Relaxed structures: Sc6IrSb2

Films of Sc6IrSb2 with (10-10) faces were cut to different thicknesses. Each has the bulk's composition, and bare surfaces. Indices refer to the conventional cell of the ordered crystal (P-62m). The in-plane lattice was held at the bulk's, and all atoms relaxed.

Sc6IrSb2 (P-62m), relaxed in PBEsol:
{"group": "P-62m", "cell": {"a": 7.616, "c": 3.874}, "sites": [["Ir", "1a", 0, 0, 0], ["Sb", "2d", "1/3", "2/3", 0.5], ["Sc", "3f", 0, 0.6097, 0], ["Sc", "3g", 0, 0.2408, 0.5]]}

The (10-10) surface of Sc6IrSb2 (P-62m), 6.6 Å film, relaxed in r2SCAN:
9
Lattice="7.6768 0 0 0 3.9417 0 0 0 18.1483" pbc="T T F"
Sc 2.037 0 6.728
Sb 7.662 1.971 6.91
Sc 4.765 1.971 7.422
Ir 4.168 0 9.074
Sc 6.974 0 9.074
Sc 2.154 1.971 9.074
Sc 4.765 1.971 10.727
Sb 7.662 1.971 11.238
Sc 2.037 0 11.42

The (10-10) surface of Sc6IrSb2 (P-62m), 6.6 Å film, relaxed in PBEsol:
9
Lattice="7.6156 0 0 0 3.8742 0 0 0 18.1483" pbc="T T F"
Sc 2.047 0 6.728
Sb 7.6 1.937 6.929
Sc 4.725 1.937 7.427
Ir 4.114 0 9.074
Sc 6.911 0 9.074
Sc 2.117 1.937 9.074
Sc 4.725 1.937 10.722
Sb 7.6 1.937 11.219
Sc 2.047 0 11.421

The (10-10) surface of Sc6IrSb2 (P-62m), 13.2 Å film, relaxed in r2SCAN:
18
Lattice="7.6768 0 0 0 3.9417 0 0 0 24.7442" pbc="T T F"
Sc 2.145 0 6.689
Sb 0.023 1.971 6.951
Sc 4.829 1.971 7.298
Ir 3.906 0 8.745
Sc 6.871 0 9.085
Sc 2.065 1.971 9.125
Sc 4.73 1.971 10.579
Sb 7.669 1.971 11.289
Sc 2.309 0 11.707
Sc 6.147 0 13.037
Sb 3.831 1.971 13.456
Sc 0.892 1.971 14.165
Sc 5.903 1.971 15.619
Sc 3.032 0 15.659
Ir 0.067 0 15.999
Sc 0.991 1.971 17.446
Sb 3.861 1.971 17.793
Sc 5.983 0 18.056

The (10-10) surface of Sc6IrSb2 (P-62m), 13.2 Å film, relaxed in PBEsol:
18
Lattice="7.6156 0 0 0 3.8742 0 0 0 24.7442" pbc="T T F"
Sc 2.146 0 6.737
Sb 0.022 1.937 6.981
Sc 4.8 1.937 7.349
Ir 3.871 0 8.805
Sc 6.822 0 9.108
Sc 2.028 1.937 9.152
Sc 4.699 1.937 10.596
Sb 7.604 1.937 11.303
Sc 2.277 0 11.719
Sc 6.085 0 13.025
Sb 3.796 1.937 13.441
Sc 0.892 1.937 14.148
Sc 3.014 0 15.636
Sc 5.836 1.937 15.592
Ir 0.064 0 15.939
Sc 0.993 1.937 17.395
Sb 3.83 1.937 17.763
Sc 5.954 0 18.007

The (10-10) surface of Sc6IrSb2 (P-62m), 19.8 Å film, relaxed in r2SCAN:
27
Lattice="7.6768 0 0 0 3.9417 0 0 0 31.34" pbc="T T F"
Sc 2.164 0 6.68
Sb 0.043 1.971 6.935
Sc 4.852 1.971 7.278
Ir 3.928 0 8.725
Sc 6.887 0 9.069
Sc 2.079 1.971 9.115
Sc 4.744 1.971 10.553
Sb 7.67 1.971 11.273
Sc 2.324 0 11.688
Sc 6.155 0 13.094
Sb 3.824 1.971 13.437
Sc 0.911 1.971 14.111
Sc 2.992 0 15.67
Ir 7.548 0 15.67
Sc 5.775 1.971 15.67
Sc 0.911 1.971 17.229
Sb 3.824 1.971 17.903
Sc 6.155 0 18.246
Sc 2.324 0 19.652
Sb 7.67 1.971 20.067
Sc 4.744 1.971 20.787
Sc 2.079 1.971 22.225
Sc 6.887 0 22.271
Ir 3.928 0 22.615
Sc 4.852 1.971 24.062
Sb 0.043 1.971 24.405
Sc 2.164 0 24.66

The (10-10) surface of Sc6IrSb2 (P-62m), 19.8 Å film, relaxed in PBEsol:
27
Lattice="7.6156 0 0 0 3.8742 0 0 0 31.34" pbc="T T F"
Sc 2.16 0 6.746
Sb 0.036 1.937 6.985
Sc 4.816 1.937 7.353
Ir 3.88 0 8.805
Sc 6.829 0 9.111
Sc 2.035 1.937 9.164
Sc 4.706 1.937 10.596
Sb 7.599 1.937 11.301
Sc 2.289 0 11.726
Sc 6.105 0 13.102
Sb 3.802 1.937 13.455
Sc 0.909 1.937 14.098
Sc 2.976 0 15.67
Ir 7.561 0 15.67
Sc 5.75 1.937 15.67
Sc 0.909 1.937 17.242
Sb 3.802 1.937 17.885
Sc 6.105 0 18.238
Sc 2.289 0 19.614
Sb 7.599 1.937 20.039
Sc 4.706 1.937 20.744
Sc 6.829 0 22.229
Sc 2.035 1.937 22.176
Ir 3.88 0 22.535
Sc 4.816 1.937 23.987
Sb 0.036 1.937 24.356
Sc 2.16 0 24.594
